Relaxed surfaces of Ni5O6H4F2 (P2/m)

Miller indices refer to the conventional cell with roughly a = 9.5 Å, b = 3.0 Å, c = 10.1 Å, beta = 100.7°. A slab's termination, or an adsorbate's site, needn't be the most stable one. Unless it was free, the lattice is the bulk crystal's, which may come from another functional.

A (10-1) slab (8 F, 16 H, 20 Ni and 24 O atoms, net moment 8 μB), relaxed in r2SCAN+U:
68
Lattice="3.044 0 0 0 12.5972 0 0 0 31.8934" pbc="T T F"
H 1.522 8.245 7.248
O 1.522 7.467 7.806
H 1.522 3.976 7.948
Ni 0 6.186 8.051
O 1.522 4.904 8.188
H 0 10.122 9.239
O 0 9.313 9.755
Ni 1.522 7.978 9.864
O 0 6.506 10.053
Ni 1.522 5.018 10.303
H 0 2.772 10.415
O 0 3.732 10.573
F 0 0.971 10.884
F 1.522 11.161 11.53
Ni 0 9.761 11.72
O 1.522 8.275 11.918
Ni 1.522 0.53 12.084
Ni 0 6.83 12.181
O 1.522 5.373 12.36
Ni 0 3.902 12.561
F 1.522 2.492 12.752
F 0 0.13 13.409
O 0 9.91 13.696
H 0 10.864 13.856
Ni 1.522 8.611 14.042
O 0 7.137 14.242
O 0 4.322 14.503
Ni 1.522 5.668 14.484
H 1.522 2.28 14.587
H 0 3.566 15.101
H 1.522 10.929 15.342
O 1.522 1.783 15.417
Ni 0 0.456 15.501
O 1.522 11.767 15.814
O 1.522 8.747 16.08
Ni 0 7.46 16.393
O 1.522 6.133 16.476
H 1.522 9.585 16.552
H 0 4.351 16.792
H 1.522 5.636 17.307
Ni 1.522 2.248 17.41
O 0 3.594 17.39
O 0 0.779 17.652
Ni 1.522 11.902 17.851
H 0 9.649 18.037
O 0 10.603 18.197
F 0 7.786 18.484
F 1.522 5.425 19.142
Ni 0 4.014 19.332
O 1.522 2.543 19.533
Ni 0 1.086 19.713
Ni 1.522 7.387 19.81
O 1.522 12.238 19.976
Ni 0 10.753 20.173
F 1.522 9.353 20.364
F 0 6.945 21.01
O 0 4.184 21.32
H 0 5.144 21.478
Ni 1.522 2.898 21.59
O 0 1.41 21.841
Ni 1.522 12.536 22.029
O 0 11.201 22.139
H 0 10.392 22.654
O 1.522 3.013 23.705
Ni 0 1.73 23.843
H 1.522 3.94 23.945
O 1.522 0.449 24.088
H 1.522 12.269 24.646

A (001) slab (8 F, 16 H, 20 Ni and 24 O atoms, net moment 8 μB), relaxed in r2SCAN+U with the first 41 atoms held:
68
Lattice="3.044 0 0 0 9.5544 0 0 0 34.3754" pbc="T T F"
O 0 6.159 11.24
Ni 1.522 2.556 11.37
Ni 0 0 11.835
Ni 1.522 6.999 12.3
O 0 3.395 12.43
H 0 4.33 12.662
O 1.522 1.047 12.87
O 0 8.059 13.335
Ni 0 2.071 13.912
O 1.522 5.669 13.869
H 1.522 4.707 13.953
Ni 1.522 9.101 14.384
Ni 0 6.546 14.866
F 1.522 3.084 14.965
O 0 0.597 15.232
O 1.522 7.551 15.727
H 0 1.018 16.1
F 0 5.045 16.387
H 1.522 7.685 16.68
Ni 1.522 3.797 16.86
H 1.522 9.463 17.041
F 0 2.549 17.334
H 0 6.576 17.621
O 1.522 0.043 17.994
O 0 6.997 18.489
F 1.522 4.509 18.756
Ni 0 1.048 18.855
Ni 1.522 8.047 19.337
H 1.522 2.887 19.768
Ni 0 5.522 19.809
O 1.522 1.924 19.852
O 0 9.089 20.386
O 1.522 6.546 20.851
H 0 3.263 21.059
O 0 4.199 21.291
Ni 1.522 0.595 21.421
Ni 0 7.594 21.886
Ni 1.522 5.038 22.351
O 0 1.434 22.481
H 0 2.37 22.713
O 1.522 8.641 22.921
H 1.522 1.68 6.998
H 0 8.654 7.525
O 1.522 1.986 7.905
O 0 8.967 8.431
Ni 0 2.923 8.832
F 1.522 6.44 8.828
Ni 1.522 0.422 9.298
H 1.522 4.849 9.534
O 1.522 3.883 9.707
Ni 0 7.436 9.73
O 0 1.511 10.325
O 1.522 8.537 10.805
H 0 5.235 10.972
O 0 6.103 23.39
Ni 0 0.094 23.945
H 1.522 2.782 24.005
O 1.522 3.746 23.956
Ni 1.522 7.15 24.45
F 1.522 1.145 24.929
Ni 0 4.622 24.965
O 0 8.203 25.287
O 1.522 5.632 25.808
H 0 8.556 26.184
F 0 3.097 26.494
H 1.522 5.87 26.736
Ni 1.522 1.809 26.764
F 0 0.727 27.377

A (211) slab (20 F, 40 H, 50 Ni and 60 O atoms, net moment 20 μB), relaxed in r2SCAN+U:
170
Lattice="10.6836 0 0 0.0191 11.3291 0 0 0 25.6462" pbc="T T F"
H 6.498 8.79 6.287
O 5.422 5.971 6.757
H 6.336 5.765 6.965
F 5.377 3.003 7.162
O 6.135 8.842 7.175
F 6.706 0.458 7.362
H 4.096 1.481 7.388
O 2.522 3.627 7.444
Ni 4.173 4.664 7.406
Ni 4.592 7.58 7.512
Ni 5.161 10.487 7.616
H 1.003 1.88 7.804
O 10.234 4.178 7.823
O 2.929 6.366 7.835
O 3.901 0.682 7.901
O 3.432 9.266 7.92
Ni 6.945 2.269 8.048
Ni 1.307 5.104 8.014
H 2.596 2.887 8.054
H 9.982 3.279 8.06
Ni 1.795 8.015 8.184
Ni 2.259 10.878 8.182
H 7.325 7.625 8.287
H 7.809 10.334 8.329
O 0.973 1.116 8.393
O 0.126 6.808 8.387
Ni 9.103 5.555 8.493
O 0.605 9.706 8.455
Ni 10.045 0.038 8.689
F 7.387 4.175 8.685
Ni 9.683 8.448 8.666
F 8.756 1.717 8.835
O 8.063 7.227 8.783
O 8.582 10.123 8.872
F 4.569 4.622 9.438
O 4.855 7.512 9.51
O 5.355 10.526 9.595
F 5.96 2.118 9.768
Ni 3.336 6.272 9.837
Ni 4.263 0.867 9.928
H 3.298 3.238 9.868
H 5.646 7.135 9.912
Ni 3.83 9.206 9.95
H 6.253 10.479 9.937
O 1.684 5.149 10.008
H 0.018 3.568 10.19
O 2.116 7.964 10.224
O 2.585 10.939 10.233
O 3.059 2.426 10.335
Ni 6.242 4.036 10.366
Ni 0.426 6.682 10.431
Ni 1.355 1.308 10.452
O 9.346 5.604 10.471
Ni 0.912 9.665 10.499
H 1.703 4.355 10.554
O 10.344 0.051 10.722
O 9.89 8.424 10.726
H 6.861 0.855 10.832
O 0.074 2.832 10.811
H 9.053 4.774 10.875
Ni 8.16 7.172 10.868
H 6.249 8.929 10.885
Ni 9.121 1.732 10.982
Ni 8.669 10.106 10.957
F 6.477 5.897 11.126
O 7.619 0.487 11.303
F 7.902 3.412 11.328
O 7.115 8.824 11.29
O 4.451 0.863 11.949
F 3.686 6.267 11.901
O 3.975 9.178 11.967
F 5.115 3.802 12.061
Ni 3.405 2.534 12.334
H 2.443 4.905 12.324
Ni 2.455 7.937 12.261
Ni 2.933 10.891 12.317
H 5.319 0.778 12.355
O 0.811 6.824 12.422
H 4.712 8.799 12.464
O 1.68 1.258 12.575
H 9.861 5.268 12.635
O 1.229 9.629 12.578
Ni 0 0 12.823
Ni 0.478 2.975 12.828
O 2.2 4.084 12.772
Ni 5.351 5.665 12.823
Ni 10.225 8.354 12.818
O 8.503 7.245 12.875
H 0.842 6.062 13.011
O 9.473 1.7 13.068
O 9.022 10.071 13.071
H 5.991 2.53 13.182
O 9.892 4.505 13.224
Ni 7.769 0.438 13.329
H 8.26 6.424 13.322
Ni 7.297 8.795 13.312
H 5.384 10.551 13.291
Ni 8.247 3.393 13.385
F 5.588 7.528 13.585
O 6.727 2.151 13.679
F 7.017 5.062 13.746
O 6.252 10.466 13.697
F 2.8 7.917 14.318
O 3.084 10.842 14.343
O 3.587 2.505 14.356
F 4.226 5.432 14.521
Ni 2.034 1.224 14.689
Ni 1.582 9.597 14.664
H 4.454 2.4 14.761
Ni 2.542 4.158 14.778
H 1.649 6.556 14.772
O 10.628 8.497 14.835
H 3.842 10.474 14.814
O 0.812 2.905 14.92
O 0.359 11.278 14.924
Ni 9.791 1.664 15.147
H 9 6.974 15.092
Ni 10.276 4.647 15.215
O 1.357 5.725 15.175
Ni 9.347 10.021 15.194
Ni 4.461 7.293 15.28
O 7.644 8.903 15.311
O 8.118 0.39 15.413
O 8.586 3.365 15.422
H 10.685 7.761 15.456
O 9.018 6.181 15.638
H 4.45 0.85 15.709
Ni 6.873 2.123 15.696
H 5.057 4.194 15.734
Ni 6.439 10.462 15.718
Ni 7.367 5.057 15.809
H 7.405 8.092 15.778
F 4.743 9.211 15.878
O 5.348 0.803 16.051
O 5.848 3.817 16.136
F 6.134 6.707 16.208
O 2.121 1.206 16.774
F 1.947 9.612 16.811
O 2.64 4.102 16.864
Ni 1.02 2.881 16.98
F 3.315 7.154 16.961
Ni 0.658 11.291 16.957
O 10.098 1.623 17.191
Ni 1.6 5.774 17.153
H 2.894 0.995 17.317
O 10.577 4.521 17.259
O 9.73 10.213 17.253
H 3.377 3.704 17.359
Ni 8.443 0.451 17.464
Ni 8.908 3.314 17.462
Ni 9.396 6.225 17.632
H 0.721 8.05 17.586
H 8.107 8.442 17.592
Ni 3.757 9.061 17.598
O 7.27 2.063 17.727
O 6.802 10.647 17.745
O 7.773 4.963 17.811
O 0.468 7.151 17.824
H 9.699 9.449 17.842
Ni 5.542 0.842 18.03
Ni 6.111 3.75 18.134
Ni 6.53 6.665 18.24
O 8.181 7.702 18.202
H 6.607 9.848 18.258
F 3.997 10.871 18.284
O 4.568 2.487 18.471
F 5.326 8.326 18.484
H 4.366 5.564 18.681
O 5.28 5.359 18.889
H 4.205 2.539 19.359

A (101) slab (8 F, 16 H, 20 Ni and 24 O atoms, net moment 8 μB), relaxed in r2SCAN+U:
68
Lattice="3.044 0 0 0 15.285 0 0 0 29.0353" pbc="T T F"
F 1.522 14.969 7.058
H 0 2.122 7.476
H 0 12.655 7.804
Ni 0 15.071 8.316
O 0 1.798 8.379
O 0 13.078 8.665
H 1.522 4.48 8.809
H 1.522 10.554 9.429
Ni 1.522 1.999 9.673
O 1.522 4.069 9.674
O 1.522 15.182 9.897
Ni 1.522 13.083 9.973
O 1.522 11.018 10.267
F 0 6.471 10.865
Ni 0 4.254 10.969
O 0 2.136 11.178
Ni 0 0.007 11.286
Ni 1.522 7.563 11.531
O 0 13.15 11.48
Ni 0 11.037 11.576
F 0 8.841 11.752
O 1.522 4.282 12.306
Ni 1.522 2.242 12.626
O 1.522 0.105 12.795
H 1.522 5.007 12.941
O 1.522 11.189 12.899
Ni 1.522 13.261 12.921
F 1.522 6.909 13.352
H 1.522 10.688 13.72
H 0 9.282 13.846
O 0 2.178 13.996
Ni 0 0.198 14.197
H 0 4.488 14.237
O 0 13.494 14.273
H 0 2.71 14.799
Ni 0 7 14.839
O 0 8.989 14.763
O 0 5.02 15.039
H 0 13.201 15.189
H 1.522 11.795 15.315
F 1.522 0.289 15.683
H 1.522 2.191 16.094
Ni 1.522 9.222 16.114
O 1.522 11.294 16.136
O 1.522 7.093 16.24
Ni 1.522 4.956 16.41
O 1.522 2.916 16.729
F 0 13.642 17.283
Ni 0 11.446 17.46
Ni 1.522 14.92 17.504
O 0 9.333 17.555
Ni 0 7.191 17.749
O 0 5.062 17.857
Ni 0 2.944 18.066
F 0 0.727 18.17
O 1.522 11.465 18.768
O 1.522 7.301 19.138
Ni 1.522 9.4 19.062
O 1.522 3.129 19.361
Ni 1.522 5.199 19.363
H 1.522 11.929 19.607
H 1.522 2.718 20.226
O 0 9.405 20.371
O 0 5.4 20.656
Ni 0 7.412 20.719
H 0 9.828 21.231
H 0 5.076 21.559
F 1.522 7.514 21.977

A (112) slab (20 F, 40 H, 50 Ni and 60 O atoms, net moment 20 μB), relaxed in r2SCAN+U:
170
Lattice="10.0276 0 0 -0.0203 11.9137 0 0 0 26.4092" pbc="T T F"
H 5.54 0.019 6.389
H 5.722 3.085 6.63
O 4.796 3.052 6.87
F 5.11 8.96 7.147
O 5.07 0.036 7.226
F 5.206 6.007 7.247
H 2.204 8.409 7.378
Ni 3.793 1.544 7.615
Ni 3.827 4.557 7.581
Ni 3.836 10.458 7.592
O 2.352 5.811 7.751
O 2.341 9.185 7.933
O 2.395 0.064 8.055
O 2.39 3 8.082
H 9.351 8.542 8.053
Ni 5.746 7.535 8.281
Ni 1.008 4.507 8.399
O 9.46 5.748 8.358
H 2.674 6.464 8.382
Ni 0.967 10.597 8.404
Ni 1.017 1.565 8.49
H 6.166 0.08 8.719
O 9.518 9.239 8.692
O 9.605 0.096 8.824
H 9.554 6.617 8.754
O 9.613 3.021 8.853
H 6.02 3.206 9.141
Ni 8.187 4.563 9.149
Ni 8.137 10.557 9.133
Ni 8.242 1.585 9.179
O 6.886 0.105 9.387
F 6.698 9.006 9.396
O 6.911 3.102 9.502
F 6.694 6.145 9.523
F 4.229 7.345 9.541
O 4.214 1.505 9.592
F 4.341 4.469 9.584
H 5.111 10.148 9.644
O 4.165 10.322 9.552
H 5.137 1.428 9.858
H 1.196 6.743 9.884
Ni 2.842 8.852 9.917
Ni 2.949 2.992 10.045
Ni 2.943 11.894 10.044
O 1.514 4.359 10.359
O 1.409 7.521 10.409
O 1.436 10.388 10.409
O 1.51 1.481 10.491
H 8.159 6.954 10.559
Ni 5.041 5.94 10.726
Ni 10.004 8.917 10.721
Ni 0.051 0.008 10.837
Ni 0.075 3.02 10.862
H 1.94 5.037 10.898
O 8.585 4.397 11.097
O 8.566 10.437 11.134
O 8.614 1.505 11.217
O 8.541 7.599 11.17
Ni 7.145 0.043 11.522
Ni 7.125 8.945 11.484
H 4.992 10.417 11.546
Ni 7.163 3.048 11.567
H 8.671 5.197 11.625
H 4.973 1.738 11.807
F 3.376 5.79 11.917
F 5.707 7.455 11.883
O 3.208 8.765 11.913
O 5.873 10.427 11.938
O 5.895 1.565 12.038
F 5.747 4.553 12.019
F 3.405 2.902 12.078
H 4.138 8.538 12.051
O 3.232 11.844 12.053
H 0.386 5.186 12.325
Ni 1.922 7.295 12.368
Ni 1.991 1.411 12.497
Ni 1.962 10.313 12.452
H 4.106 11.852 12.459
O 0.573 2.77 12.809
O 0.477 8.847 12.802
O 0.508 5.962 12.881
O 0.517 11.829 12.876
H 7.18 5.361 13.034
Ni 9.056 7.352 13.134
Ni 4.08 4.4 13.205
Ni 9.083 10.357 13.205
Ni 9.131 1.448 13.275
H 0.98 3.438 13.375
O 7.651 2.838 13.529
O 7.622 8.884 13.534
O 7.586 6.029 13.6
O 7.662 11.866 13.607
Ni 6.168 7.389 13.912
Ni 6.238 1.505 14.041
H 4.033 8.861 13.95
Ni 6.176 10.401 13.957
H 7.773 3.614 14.085
F 4.754 5.898 14.331
H 4.021 0.261 14.358
F 2.412 4.247 14.39
O 2.265 7.235 14.371
O 4.907 8.869 14.356
O 4.951 0.035 14.496
F 2.452 1.345 14.527
F 4.784 3.009 14.493
O 2.266 10.286 14.472
H 3.186 7.062 14.603
H 9.516 3.602 14.784
Ni 0.996 5.751 14.843
Ni 1.015 8.756 14.887
H 3.147 10.296 14.863
Ni 1.014 11.768 14.926
O 9.646 1.201 15.239
O 9.573 7.294 15.193
O 9.601 4.403 15.312
O 9.601 10.276 15.275
H 6.22 3.763 15.511
Ni 8.084 5.78 15.547
Ni 8.109 8.792 15.572
Ni 3.119 2.86 15.683
Ni 8.162 11.796 15.688
H 0 1.845 15.85
O 6.649 7.319 15.919
O 6.75 1.279 16.001
O 6.703 10.325 16
O 6.645 4.441 16.051
Ni 5.211 5.808 16.364
Ni 5.196 8.819 16.365
H 6.964 2.057 16.525
Ni 5.297 11.861 16.492
H 3.023 7.371 16.552
F 3.818 4.331 16.825
O 3.946 7.294 16.817
H 3.028 10.565 16.766
F 3.93 1.454 16.868
F 1.466 2.654 16.887
O 1.249 5.698 16.907
O 3.974 10.391 16.858
O 1.273 8.695 17.022
F 1.441 11.708 17.013
Ni 9.944 7.215 17.231
Ni 10 4.236 17.26
H 2.139 5.594 17.268
Ni 0.002 10.157 17.276
O 8.574 5.778 17.557
O 8.582 8.704 17.585
H 8.633 2.182 17.655
H 1.994 8.72 17.691
O 8.648 11.474 17.718
Ni 7.142 7.234 17.919
H 5.486 2.335 18.028
Ni 7.151 4.292 18.01
Ni 7.171 10.116 18.006
Ni 2.413 1.265 18.128
O 8.727 3.052 18.051
O 5.769 5.799 18.327
H 8.835 0.258 18.356
O 5.764 8.735 18.354
O 5.798 11.529 18.476
O 5.807 2.989 18.658
Ni 4.333 4.242 18.828
Ni 4.366 7.256 18.795
Ni 4.303 10.255 18.817
H 5.955 0.391 19.031
F 2.954 2.792 19.163
O 3.089 8.764 19.183
F 3.029 11.753 19.262
O 3.364 5.748 19.54
H 2.437 5.715 19.779
H 2.62 8.78 20.02

A (100) slab (8 F, 16 H, 20 Ni and 24 O atoms, net moment 8 μB), relaxed in r2SCAN+U with the first 42 atoms held:
68
Lattice="3.044 0 0 0 10.2407 0 0 0 33.5894" pbc="T T F"
Ni 0 0 11.399
Ni 1.522 2.588 11.356
Ni 1.522 7.652 11.441
H 1.522 5.113 12.306
O 0 1.759 12.579
O 1.522 4.204 12.62
O 0 7.021 12.635
O 1.522 9.425 12.625
H 0 6.249 13.214
Ni 1.522 0.946 13.818
Ni 0 3.551 13.771
Ni 0 8.599 13.829
O 0 0.066 14.845
O 1.522 2.741 14.822
F 0 5.331 14.953
F 1.522 7.759 15.025
H 0 0.018 15.807
H 1.522 3.008 15.751
Ni 1.522 6.035 16.087
H 0 1.812 16.368
H 1.522 9.063 16.424
F 1.522 4.311 17.15
F 0 6.739 17.222
O 0 1.763 17.33
O 1.522 9.329 17.353
Ni 0 3.472 18.345
Ni 1.522 0.884 18.357
Ni 0 8.519 18.404
H 0 5.821 18.961
O 0 5.049 19.54
O 0 0.07 19.596
O 1.522 2.645 19.55
O 1.522 7.866 19.555
H 1.522 6.957 19.869
Ni 1.522 4.418 20.733
Ni 0 1.829 20.776
Ni 1.522 9.482 20.819
H 1.522 6.943 21.684
O 1.522 1.014 22.002
O 0 3.589 21.957
O 1.522 6.033 21.997
O 0 8.85 22.012
H 0 0.069 7.008
H 1.522 7.596 6.997
F 1.522 2.395 7.878
O 1.522 7.502 7.95
O 0 10.129 7.95
Ni 0 1.661 8.926
Ni 0 6.794 9.029
Ni 1.522 9.336 8.986
H 0 3.983 9.59
O 1.522 6.036 10.094
O 1.522 0.782 10.212
O 0 3.234 10.19
O 0 8.453 10.217
H 1.522 5.129 10.423
H 0 8.073 22.583
Ni 0 0.203 23.208
Ni 1.522 2.773 23.189
Ni 0 5.372 23.156
O 0 1.914 24.222
O 1.522 4.554 24.201
F 0 7.145 24.302
F 1.522 9.643 24.38
H 0 1.8 25.175
H 1.522 4.501 25.158
Ni 1.522 7.974 25.384
F 0 8.288 26.542

A (310) slab (20 F, 40 H, 50 Ni and 60 O atoms, net moment 20 μB), relaxed in r2SCAN+U with the first 70 atoms held:
170
Lattice="10.2407 0 0 1.8295 13.0894 0 0 0 26.5953" pbc="T T F"
Ni 0 0 11.117
Ni 6.035 6.545 11.117
O 1.763 8.497 11.34
O 4.204 1.937 11.355
O 9.425 1.94 11.352
H 3.008 6.304 11.352
F 6.739 8.419 11.416
H 5.113 1.712 11.574
Ni 3.551 3.823 11.642
Ni 8.599 3.865 11.602
Ni 11.125 10.294 11.714
F 7.759 5.784 11.858
O 10.311 12.244 11.94
H 6.249 3.424 12.031
O 2.741 5.638 12
H 1.812 7.807 12.012
O 5.049 12.204 11.979
Ni 2.588 1.031 12.237
Ni 7.652 1.093 12.177
O 7.021 3.009 12.435
H 10.258 7.406 12.403
O 9.329 9.575 12.415
H 5.821 11.789 12.384
O 1.759 2.969 12.474
F 4.311 9.429 12.557
Ni 0.946 4.919 12.7
H 5.128 0.412 12.84
Ni 3.472 11.348 12.813
Ni 8.519 11.39 12.772
F 5.331 6.794 12.999
O 0.816 0.183 13.063
O 6.037 0.187 13.059
O 10.307 6.716 13.074
H 9.063 8.909 13.063
Ni 10.241 2.124 13.298
Ni 6.035 8.668 13.298
O 4.204 4.06 13.536
O 9.425 4.064 13.533
H 3.008 8.427 13.532
O 1.763 10.62 13.521
F 6.739 10.543 13.597
H 5.113 3.836 13.755
Ni 3.551 5.947 13.823
Ni 8.599 5.989 13.783
Ni 11.125 12.418 13.895
F 7.759 7.907 14.039
O 8.482 1.278 14.121
O 3.22 1.238 14.16
H 6.249 5.548 14.212
O 2.741 7.762 14.18
H 1.812 9.931 14.193
Ni 2.588 3.155 14.418
Ni 7.652 3.216 14.358
H 3.992 0.823 14.564
O 7.021 5.133 14.616
H 10.258 9.529 14.584
O 9.329 11.698 14.596
O 1.759 5.093 14.655
F 4.311 11.553 14.737
Ni 11.186 7.043 14.881
Ni 1.642 0.382 14.993
Ni 6.689 0.424 14.953
H 5.128 2.535 15.021
O 0.816 2.307 15.243
O 6.037 2.311 15.24
F 5.331 8.917 15.179
H 9.063 11.033 15.244
O 10.307 8.84 15.255
Ni 10.241 4.247 15.478
Ni 6.035 10.792 15.478
H 6.326 10.494 6.373
O 5.47 10.853 6.609
H 2.617 1.972 6.903
Ni 5.139 12.553 7.331
O 4.834 8.009 7.458
O 2.626 1.29 7.577
H 5.712 7.695 7.695
Ni 4.304 9.852 7.884
H 10.289 3.142 8.051
O 3.509 11.831 8.231
F 4.306 5.22 8.35
Ni 0.912 0.596 8.46
Ni 3.502 7.103 8.505
O 10.285 2.405 8.666
F 5.312 2.563 8.743
O 2.632 9.103 8.788
O 1.71 6.496 8.908
Ni 1.845 10.969 9.049
Ni 5.934 4.39 9.083
O 6.008 12.912 9.075
H 2.992 4.178 9.151
H 6.936 12.707 9.224
O 11.265 12.906 9.233
F 6.717 6.195 9.286
Ni 3.567 1.734 9.426
Ni 8.63 1.731 9.487
H 1.637 5.747 9.506
Ni 11.167 8.218 9.493
F 7.727 3.585 9.632
H 8.737 6.968 9.611
O 5.067 10.089 9.748
H 6.28 1.325 9.769
O 2.729 3.51 9.805
O 10.348 10.178 9.813
O 9.355 7.591 10.01
Ni 9.593 12.035 10.029
H 5.836 9.613 10.085
Ni 4.431 11.991 10.083
O 7.022 0.84 10.172
O 1.769 0.865 10.299
H 10.144 5.403 10.373
F 4.298 7.323 10.398
Ni 0.953 2.821 10.498
Ni 3.488 9.231 10.645
Ni 8.616 9.251 10.596
H 7.006 11.324 10.563
O 7.921 11.111 10.777
O 10.298 4.605 10.895
O 2.661 11.167 10.917
F 5.323 4.647 10.955
F 6.747 12.69 15.64
O 9.409 6.17 15.678
O 12.013 12.731 15.7
O 4.15 6.225 15.819
Ni 8.582 8.106 15.95
H 5.064 6.013 16.033
Ni 3.454 8.086 16
Ni 9.288 1.427 16.097
F 7.772 10.014 16.197
H 1.926 11.934 16.222
O 8.472 3.382 16.296
O 3.219 3.407 16.423
Ni 7.639 5.345 16.512
H 6.234 7.724 16.511
Ni 2.477 5.302 16.566
O 2.715 9.745 16.585
O 7.512 0.737 16.79
H 3.96 2.922 16.826
O 1.723 7.159 16.782
O 7.003 7.248 16.848
F 2.514 0.662 16.964
H 3.333 10.369 16.984
Ni 1.611 2.516 17.109
Ni 11.143 9.118 17.102
H 10.433 11.59 17.089
Ni 6.673 2.513 17.169
F 5.353 11.142 17.31
H 7.248 0.07 17.445
O 0.805 4.431 17.362
H 5.134 4.63 17.372
O 6.062 4.425 17.521
Ni 10.225 6.368 17.546
Ni 6.136 12.946 17.513
O 10.36 10.84 17.687
O 9.438 8.234 17.807
F 4.929 1.684 17.852
O 10.196 1.842 17.929
Ni 9.329 3.652 18.136
Ni 8.568 10.234 18.09
F 7.764 12.117 18.245
O 8.561 5.505 18.364
H 10.193 1.105 18.544
Ni 7.767 7.485 18.711
H 6.358 9.642 18.9
O 7.615 2.957 19.019
O 7.236 9.327 19.137
Ni 6.932 4.783 19.264
H 7.624 2.275 19.692
O 6.6 6.484 19.986
H 5.744 6.843 20.222

A (311) slab (20 F, 40 H, 50 Ni and 60 O atoms, net moment 20 μB), relaxed in r2SCAN+U with the first 65 atoms held:
170
Lattice="10.6836 0 0 -0.8482 13.1893 0 0 0 25.1117" pbc="T T F"
Ni 9.11 1.399 10.511
F 7.871 3.107 10.538
H 4.712 8.595 10.489
O 0.823 6.622 10.814
O 7.597 0.234 11.032
Ni -0.454 8.202 10.951
O 9.016 9.946 10.952
Ni 7.788 11.675 10.961
F 5.11 3.595 11.134
H 2.449 4.723 11.139
H 5.368 10.494 11.118
O 8.509 7.128 11.293
Ni 7.298 8.739 11.427
O 4.463 0.685 11.509
H 9.833 5.19 11.531
Ni 5.351 5.569 11.516
H 0.869 5.948 11.501
O 6.239 10.453 11.523
Ni 3.404 2.398 11.604
O 2.194 4.009 11.738
H 5.335 0.644 11.914
H 8.253 6.415 11.893
F 5.592 7.542 11.898
O 3.105 10.904 12
O 1.686 1.192 12.079
Ni 0.473 2.936 12.081
Ni 2.067 12.652 12.07
O 9.88 4.515 12.218
H 5.99 2.543 12.542
F 2.831 8.03 12.494
Ni 1.593 9.738 12.52
O 0.367 11.455 12.543
Ni 0 0 12.553
O 9.468 1.734 12.563
Ni 8.242 3.451 12.586
F 7.004 5.159 12.612
H 3.845 10.646 12.564
O -0.044 8.674 12.888
Ni 7.769 0.538 13.036
Ni 9.363 10.254 13.026
O 8.149 11.998 13.027
O 6.73 2.285 13.106
F 4.243 5.647 13.208
H 1.582 6.775 13.214
H 4.5 12.546 13.193
O 7.642 9.18 13.368
Ni 6.431 10.791 13.502
O 3.596 2.736 13.583
H 8.966 7.242 13.606
Ni 4.484 7.621 13.59
H 0.002 8 13.575
O 5.372 12.505 13.597
Ni 2.537 4.45 13.679
O 1.326 6.061 13.813
H 4.468 2.696 13.988
H 7.386 8.466 13.967
F 4.725 9.594 13.973
Ni 2.048 1.514 14.145
O 2.238 12.956 14.074
O 0.819 3.243 14.154
Ni 10.289 4.987 14.155
O 9.012 6.567 14.292
H 5.123 4.595 14.617
F 1.964 10.082 14.569
Ni 0.726 11.79 14.595
H 5.529 9.53 6.457
H 3.878 0.439 6.821
O 5.229 9.787 7.333
H 0.919 1.059 7.413
O 4.598 6.843 7.55
Ni 4.105 11.333 7.513
O 3.016 12.952 7.501
H 5.497 6.678 7.846
O 0.958 0.326 8.031
Ni 3.711 8.528 7.975
O 2.511 10.262 8.02
Ni 1.325 11.925 8.051
F 4.585 4.027 8.429
Ni 3.338 5.66 8.417
H 6.86 11.202 8.384
F 8.891 0.972 8.546
O 2.063 7.419 8.477
Ni 0.879 9.085 8.524
O -0.3 10.812 8.496
Ni 9.141 12.546 8.524
O 1.678 4.665 8.584
H 6.409 8.641 8.836
O 9.359 5.241 8.899
Ni 0.43 6.191 8.882
O 9.914 7.933 8.934
O 7.672 11.273 8.897
H 3.274 2.656 9.023
Ni 8.787 9.607 8.957
F 5.901 1.583 9.157
H 1.698 4 9.279
H 0.029 3.066 9.402
H 9.142 4.421 9.355
Ni 8.227 6.705 9.364
O 7.188 8.406 9.357
O 4.485 11.841 9.378
Ni 4.293 0.394 9.502
Ni 6.153 3.477 9.484
O 3.049 1.952 9.65
H 5.382 11.841 9.73
F 6.525 5.464 9.815
O 3.977 8.874 9.934
Ni 1.348 0.884 9.997
Ni 2.939 10.606 10.037
O 1.727 12.342 10.017
O 0.088 2.452 10.142
H 6.912 0.556 10.422
F 3.71 6.001 10.423
Ni 2.463 7.693 10.472
O 1.243 9.418 10.512
Ni 0.027 11.141 10.52
O 9.502 12.843 10.524
O 0.362 0.32 14.613
Ni 9.807 2.052 14.581
O 8.594 3.765 14.59
Ni 7.371 5.498 14.641
H 3.008 12.681 14.587
F 6.134 7.192 14.677
O 9.773 10.736 14.971
O 8.137 0.839 15.078
Ni 6.89 2.593 15.078
Ni 8.495 12.294 15.115
O 5.86 4.321 15.171
H 4.479 1.359 15.314
F 3.317 7.669 15.284
O 6.794 11.234 15.453
H 9.845 10.036 15.628
Ni 5.616 12.841 15.58
O 5.37 1.346 15.677
O 2.649 4.765 15.741
Ni 3.642 9.628 15.689
Ni 1.616 6.47 15.756
H 8.133 9.18 15.85
F 3.944 11.685 15.956
H 6.544 10.523 16.066
O 2.156 1.9 16.214
Ni 1.05 3.586 16.151
O -0.093 5.231 16.162
H 3.419 4.51 16.272
Ni 9.397 6.971 16.256
O 0.476 7.857 16.36
H 0.79 8.765 16.392
O 8.171 8.515 16.544
Ni 0.651 0.714 16.6
O 10.127 2.374 16.608
Ni 8.925 4.089 16.587
O 7.763 5.755 16.633
F 5.32 9.179 16.645
Ni 6.508 7.513 16.698
F 1.023 12.244 16.68
H 2.936 1.89 16.784
Ni 8.484 1.273 17.061
O 7.283 2.892 17.09
Ni 6.101 4.626 17.15
O 8.89 12.867 17.083
H 4.341 6.511 17.343
F 2.588 10.014 17.359
Ni 2.746 11.901 17.467
O 6.847 0.197 17.571
Ni 5.59 1.742 17.606
O 5.256 6.338 17.577
O 4.58 3.406 17.728
H 8.919 12.14 17.709
F 4.039 0.43 18.141
H 6.039 12.694 18.234
H 4.204 3.636 18.581
